Relaxed structures: Pa-3 CuS2(100) on Pnma PtSi(100)

3 cells of CuS2(100) on 5 of PtSi(100), with [010] along [001]; the film is strained by +4.3% and +3.0% in the plane and −3.2% along its normal. The learned potential PET-MAD placed the film on the substrate, for up to three pairs of terminations. DFT then relaxed up to 6 Å on each side of the interface, with the rest of the substrate held and the rest of the film rigid, and the same atoms of each slab alone.

The interface (24 Cu, 50 Pt, 48 S and 50 Si atoms), relaxed in r2SCAN+rVV10:
172
Lattice="0 5.9317 0 -18.0307 0 0 0 0 38.4" pbc="T T F"
Si -17.138 0.511 7.045
Si -13.532 0.511 7.045
Si -9.926 0.511 7.045
Si -6.319 0.511 7.045
Si -2.713 0.511 7.045
Pt -15.335 1.81 7.86
Pt -11.729 1.81 7.86
Pt -8.123 1.81 7.86
Pt -4.517 1.81 7.86
Pt -0.911 1.81 7.86
Pt -17.136 4.213 7.967
Pt -13.53 4.213 7.967
Pt -9.924 4.213 7.967
Pt -6.318 4.213 7.967
Pt -2.712 4.213 7.967
Si -15.331 5.472 8.809
Si -11.725 5.472 8.809
Si -8.119 5.472 8.809
Si -4.513 5.472 8.809
Si -0.907 5.472 8.809
Si -17.134 2.467 9.641
Si -13.527 2.467 9.641
Si -9.921 2.467 9.641
Si -6.315 2.467 9.641
Si -2.709 2.467 9.641
Pt -15.332 1.109 10.698
Pt -11.726 1.109 10.698
Pt -8.12 1.109 10.698
Pt -4.513 1.109 10.698
Pt -0.907 1.109 10.698
Pt -17.136 4.755 10.786
Pt -13.53 4.755 10.786
Pt -9.924 4.755 10.786
Pt -6.318 4.755 10.786
Pt -2.712 4.755 10.786
Si -15.331 3.408 11.661
Si -11.725 3.408 11.661
Si -8.119 3.408 11.661
Si -4.513 3.408 11.661
Si -0.907 3.408 11.661
Si -17.129 0.491 12.527
Si -13.523 0.491 12.527
Si -9.917 0.491 12.527
Si -6.311 0.491 12.527
Si -2.705 0.491 12.527
Pt -15.326 1.819 13.494
Pt -11.72 1.819 13.494
Pt -8.114 1.819 13.494
Pt -4.508 1.819 13.494
Pt -0.901 1.819 13.494
Pt -17.129 4.113 13.551
Pt -13.523 4.113 13.551
Pt -9.917 4.113 13.551
Pt -6.311 4.113 13.551
Pt -2.705 4.113 13.551
Si -15.326 5.441 14.517
Si -11.72 5.441 14.517
Si -8.114 5.441 14.517
Si -4.508 5.441 14.517
Si -0.901 5.441 14.517
Si -9.912 2.486 15.311
Si -6.291 2.487 15.321
Si -17.158 2.518 15.379
Si -13.549 2.518 15.362
Si -2.678 2.513 15.364
Pt -15.346 1.181 16.236
Pt -9.917 4.831 16.242
Pt -11.716 1.188 16.258
Pt -8.089 1.161 16.27
Pt -4.491 1.159 16.251
Pt -0.927 1.154 16.289
Pt -17.134 4.84 16.383
Pt -13.517 4.829 16.387
Pt -6.288 4.801 16.367
Pt -2.658 4.797 16.426
Si -8.135 3.473 17.242
Si -11.691 3.469 17.29
Si -4.494 3.477 17.297
Si -15.344 3.511 17.356
Si -0.838 3.463 17.411
Si -9.867 0.5 18.095
Si -6.312 0.478 18.172
Si -2.573 0.471 18.248
Si -17.07 0.365 18.343
Si -13.609 0.382 18.313
Pt -11.698 1.701 18.988
Pt -4.465 1.739 18.96
Pt -15.341 1.825 18.978
Pt -8.07 1.824 19.04
Pt -9.866 4.178 19.013
Pt -0.78 1.768 19.127
Pt -6.474 4.18 19.165
Pt -13.421 4.09 19.275
Pt -2.78 4.164 19.258
Pt -17.09 4.13 19.358
Si -11.608 5.397 20.035
Si -8.299 5.547 20.131
Si -4.668 5.451 20.126
Si -0.889 5.456 20.228
Si -15.187 4.66 20.728
S -3.445 2.519 20.86
S -6.864 2.628 21.005
S -15.308 0.876 21.126
S -12.161 2.564 21.072
S -9.436 0.766 21.721
S -0.599 2.529 21.918
Cu -10.338 3.313 22.24
S -11.077 5.531 22.234
S -5.05 5.67 22.23
Cu -13.705 1.749 22.445
Cu -7.379 5.787 22.438
Cu -1.107 0.198 22.515
S -8.044 3.567 22.491
Cu -16.687 3.454 22.619
Cu -4.207 3.576 22.637
S -14.503 3.911 22.655
S -1.802 3.864 22.973
S -17.018 5.691 23.126
S -10.904 2.602 24.422
S -7.891 0.77 24.507
S -13.906 1.006 24.548
S -4.969 2.586 24.494
S -2.046 0.825 24.566
S -16.96 2.607 24.708
Cu -7.297 3.135 25.054
Cu -13.18 3.24 25.134
Cu -16.352 0.284 25.203
Cu -10.249 0.274 25.169
Cu -4.325 0.27 25.177
Cu -1.354 3.267 25.189
S -12.643 5.626 25.524
S -9.686 3.809 25.569
S -3.802 3.8 25.698
S -6.685 5.555 25.695
S -15.74 3.832 25.784
S -0.837 5.612 25.768
S -15.731 0.87 27.343
S -9.72 0.87 27.343
S -3.71 0.87 27.343
S -12.726 2.648 27.343
S -6.716 2.648 27.343
S -0.706 2.648 27.343
Cu -13.307 0.302 27.965
Cu -7.297 0.302 27.965
Cu -1.286 0.302 27.965
Cu -16.323 3.218 27.97
Cu -10.313 3.218 27.97
Cu -4.303 3.218 27.97
S -13.93 3.857 28.45
S -7.919 3.857 28.45
S -1.909 3.857 28.45
S -16.935 5.592 28.448
S -10.925 5.592 28.448
S -4.915 5.592 28.448
S -13.784 0.867 30.311
S -7.774 0.867 30.311
S -1.764 0.867 30.311
S -16.791 2.652 30.309
S -10.78 2.652 30.309
S -4.77 2.652 30.309
Cu -16.214 0.126 30.564
Cu -10.204 0.126 30.564
Cu -4.194 0.126 30.564
Cu -13.21 3.385 30.564
Cu -7.199 3.385 30.564
Cu -1.189 3.385 30.564
S -15.537 3.895 31.342
S -9.527 3.895 31.342
S -3.517 3.895 31.342
S -12.529 5.555 31.341
S -6.519 5.555 31.341
S -0.508 5.555 31.341

The strained slab of Pa-3 CuS2(100) alone (24 Cu and 48 S atoms), relaxed in r2SCAN+rVV10:
72
Lattice="0 5.9317 0 -18.0307 0 0 0 0 23.04" pbc="T T F"
S -15.492 0.981 6.735
S -9.483 0.98 6.735
S -3.473 0.981 6.735
S -12.487 2.611 6.736
S -6.479 2.611 6.736
S -0.467 2.61 6.736
Cu -13.209 0.439 7.448
Cu -7.202 0.44 7.447
Cu -1.189 0.437 7.447
Cu -16.215 3.152 7.448
Cu -10.202 3.154 7.449
Cu -4.198 3.152 7.448
S -13.741 3.873 7.762
S -7.733 3.874 7.762
S -1.72 3.873 7.761
S -16.746 5.651 7.762
S -10.736 5.65 7.763
S -4.727 5.651 7.763
S -13.884 0.926 9.606
S -7.874 0.925 9.607
S -1.864 0.925 9.606
S -16.89 2.667 9.607
S -10.879 2.667 9.607
S -4.87 2.667 9.607
Cu -16.265 0.296 10.091
Cu -10.255 0.296 10.091
Cu -4.245 0.296 10.091
Cu -13.261 3.298 10.091
Cu -7.253 3.298 10.091
Cu -1.242 3.298 10.091
S -15.695 3.868 10.724
S -9.685 3.868 10.724
S -3.675 3.868 10.724
S -12.689 5.656 10.721
S -6.679 5.656 10.721
S -0.669 5.656 10.721
S -15.696 0.908 12.326
S -9.686 0.908 12.326
S -3.675 0.908 12.326
S -12.692 2.686 12.327
S -6.681 2.686 12.327
S -0.671 2.686 12.327
Cu -13.272 0.34 12.949
Cu -7.262 0.34 12.949
Cu -1.252 0.34 12.949
Cu -16.288 3.256 12.953
Cu -10.278 3.256 12.953
Cu -4.268 3.256 12.953
S -13.895 3.895 13.433
S -7.885 3.895 13.433
S -1.875 3.895 13.433
S -16.9 5.63 13.431
S -10.89 5.63 13.431
S -4.88 5.63 13.431
S -13.749 0.905 15.294
S -7.739 0.905 15.294
S -1.729 0.905 15.294
S -16.756 2.69 15.293
S -10.746 2.69 15.293
S -4.735 2.69 15.293
Cu -16.18 0.164 15.547
Cu -10.169 0.164 15.547
Cu -4.159 0.164 15.547
Cu -13.175 3.424 15.547
Cu -7.165 3.424 15.547
Cu -1.155 3.424 15.547
S -15.503 3.933 16.325
S -9.492 3.933 16.325
S -3.482 3.933 16.325
S -12.494 5.593 16.324
S -6.484 5.593 16.324
S -0.474 5.593 16.324
